Relaxed crystal structures

HfIrSiTe6 (R-3m), relaxed in r2SCAN+rVV10:
{"group": "R-3m", "cell": {"a": 4.018, "c": 107.926}, "sites": [["Hf", "6c", 0, 0, 0.0949], ["Ir", "6c", 0, 0, 0.1517], ["Si", "6c", 0, 0, 0.1734], ["Te", "6c", 0, 0, 0.0317], ["Te", "6c", 0, 0, 0.2224], ["Te", "6c", 0, 0, 0.2841], ["Te", "6c", 0, 0, 0.3473], ["Te", "6c", 0, 0, 0.4123], ["Te", "6c", 0, 0, 0.4722]]}

HfIrSiTe6 (P2/m), relaxed in r2SCAN+rVV10:
{"group": "P2/m", "cell": {"a": 13.773, "b": 3.965, "c": 39.504, "beta": 87.85}, "sites": [["Te", "2m", 0.0327, 0, 0.0785], ["Te", "2n", 0.2528, 0.5, 0.0736], ["Te", "2m", 0.5271, 0, 0.0782], ["Te", "2n", 0.7551, 0.5, 0.0735], ["Ir", "2m", 0.1805, 0, 0.0317], ["Ir", "2n", 0.4363, 0.5, 0.0444], ["Ir", "2m", 0.6799, 0, 0.033], ["Ir", "2n", 0.9381, 0.5, 0.0451], ["Si", "2m", 0.3577, 0, 0.0247], ["Si", "2n", 0.5901, 0.5, 0.015], ["Si", "2m", 0.8582, 0, 0.0258], ["Si", "2n", 0.0906, 0.5, 0.0143], ["Hf", "2m", 0.2709, 0, 0.2434], ["Te", "2n", 0.2818, 0.5, 0.1871], ["Te", "2n", 0.1643, 0.5, 0.2854], ["Te", "2n", 0.3644, 0.5, 0.2865], ["Te", "2m", 0.0931, 0, 0.2032], ["Te", "2m", 0.4616, 0, 0.2064], ["Hf", "2n", 0.7759, 0.5, 0.1976], ["Te", "2m", 0.775, 0, 0.2532], ["Te", "2m", 0.6767, 0, 0.1567], ["Te", "2m", 0.8769, 0, 0.1538], ["Te", "2n", 0.5879, 0.5, 0.2368], ["Te", "2n", 0.9605, 0.5, 0.2336], ["Hf", "2n", 0.2587, 0.5, 0.4306], ["Te", "2m", 0.2636, 0, 0.3748], ["Te", "2m", 0.1544, 0, 0.4733], ["Te", "2m", 0.3545, 0, 0.4731], ["Te", "2n", 0.0779, 0.5, 0.3921], ["Te", "2n", 0.4474, 0.5, 0.3916], ["Hf", "2m", 0.764, 0, 0.3828], ["Te", "2n", 0.7568, 0.5, 0.4386], ["Te", "2n", 0.6688, 0.5, 0.3402], ["Te", "2n", 0.8688, 0.5, 0.3402], ["Te", "2m", 0.5746, 0, 0.4213], ["Te", "2m", 0.9444, 0, 0.4217]]}

IrSiTe (P21/c), no spin, relaxed in r2SCAN+rVV10:
{"group": "P2_1/c", "cell": {"a": 6.335, "b": 6.276, "c": 6.346, "beta": 113.61}, "sites": [["Ir", "4e", 0.2887, 0.0157, 0.2943], ["Si", "4e", 0.3564, 0.3523, 0.1676], ["Te", "4e", 0.1598, 0.6194, 0.3585]]}

IrSiTe (R-3m), no spin, relaxed in r2SCAN+rVV10:
{"group": "R-3m", "cell": {"a": 3.892, "c": 27.05}, "sites": [["Ir", "6c", 0, 0, 0.1053], ["Si", "6c", 0, 0, 0.1932], ["Te", "6c", 0, 0, 0.382]]}

IrSiTe (P2/m), no spin, relaxed in r2SCAN+rVV10:
{"group": "P2/m", "cell": {"a": 6.956, "b": 3.938, "c": 9.016, "beta": 101.58}, "sites": [["Ir", "2m", 0.9069, 0, 0.1469], ["Ir", "2n", 0.4354, 0.5, 0.1988], ["Si", "2m", 0.2486, 0, 0.1104], ["Si", "2n", 0.6996, 0.5, 0.0669], ["Te", "2m", 0.6659, 0, 0.3476], ["Te", "2n", 0.1163, 0.5, 0.3292]]}

HfIrSiTe6 (Pmn21), relaxed in r2SCAN+rVV10:
{"group": "Pmn2_1", "cell": {"a": 3.809, "b": 22.615, "c": 5.989}, "sites": [["Ir", "2a", 0, 0.0511, 0], ["Si", "2a", 0, 0.0025, 0.3486], ["Te", "2a", 0, 0.1009, 0.5966], ["Te", "2a", 0, 0.8631, 0.5853], ["Hf", "2a", 0, 0.8045, 0.0851], ["Te", "2a", 0, 0.2699, 0.3496], ["Te", "2a", 0, 0.264, 0.8463], ["Te", "2a", 0, 0.6133, 0.3547], ["Te", "2a", 0.5, 0.5269, 0.4528]]}

HfIrSiTe6 (P312), relaxed in r2SCAN+rVV10:
{"group": "P312", "cell": {"a": 6.763, "c": 6.436}, "sites": [["Hf", "1a", 0, 0, 0], ["Ir", "1c", "1/3", "2/3", 0], ["Si", "1e", "2/3", "1/3", 0], ["Te", "6l", 0.353, 0.9982, 0.2452]]}

HfIrSiTe6 (P3m1), no spin, relaxed in r2SCAN+rVV10:
{"group": "P3m1", "cell": {"a": 3.931, "c": 18.382}, "sites": [["Hf", "1a", 0, 0, 0], ["Ir", "1a", 0, 0, 0.3319], ["Si", "1a", 0, 0, 0.6407], ["Te", "1b", "1/3", "2/3", 0.0965], ["Te", "1c", "2/3", "1/3", 0.905], ["Te", "1b", "1/3", "2/3", 0.4052], ["Te", "1c", "2/3", "1/3", 0.2573], ["Te", "1b", "1/3", "2/3", 0.7252], ["Te", "1c", "2/3", "1/3", 0.5556]]}

HfTe5 (P-3m1), no spin, relaxed in r2SCAN+rVV10:
{"group": "P-3m1", "cell": {"a": 4.078, "c": 13.587}, "sites": [["Hf", "1a", 0, 0, 0], ["Te", "2d", "1/3", "2/3", 0.1251], ["Te", "2d", "1/3", "2/3", 0.6374], ["Te", "1b", 0, 0, 0.5]]}

HfIrSiTe6 (P21/m), relaxed in r2SCAN+rVV10:
{"group": "P2_1/m", "cell": {"a": 10.212, "b": 3.924, "c": 25.395, "beta": 95.58}, "sites": [["Hf", "2e", 0.164, 0.25, 0.0674], ["Hf", "2e", 0.1988, 0.25, 0.5966], ["Ir", "2e", 0.0718, 0.25, 0.2679], ["Ir", "2e", 0.1847, 0.25, 0.8681], ["Si", "2e", 0.1628, 0.25, 0.3558], ["Si", "2e", 0.2678, 0.25, 0.7885], ["Te", "2e", 0.0083, 0.25, 0.4293], ["Te", "2e", 0.0506, 0.25, 0.9525], ["Te", "2e", 0.0879, 0.25, 0.7071], ["Te", "2e", 0.578, 0.25, 0.2319], ["Te", "2e", 0.6217, 0.25, 0.3529], ["Te", "2e", 0.6574, 0.25, 0.0954], ["Te", "2e", 0.6647, 0.25, 0.9805], ["Te", "2e", 0.6783, 0.25, 0.4682], ["Te", "2e", 0.683, 0.25, 0.6139], ["Te", "2e", 0.7047, 0.25, 0.8596], ["Te", "2e", 0.7634, 0.25, 0.7489], ["Te", "2e", 0.9823, 0.25, 0.1624]]}
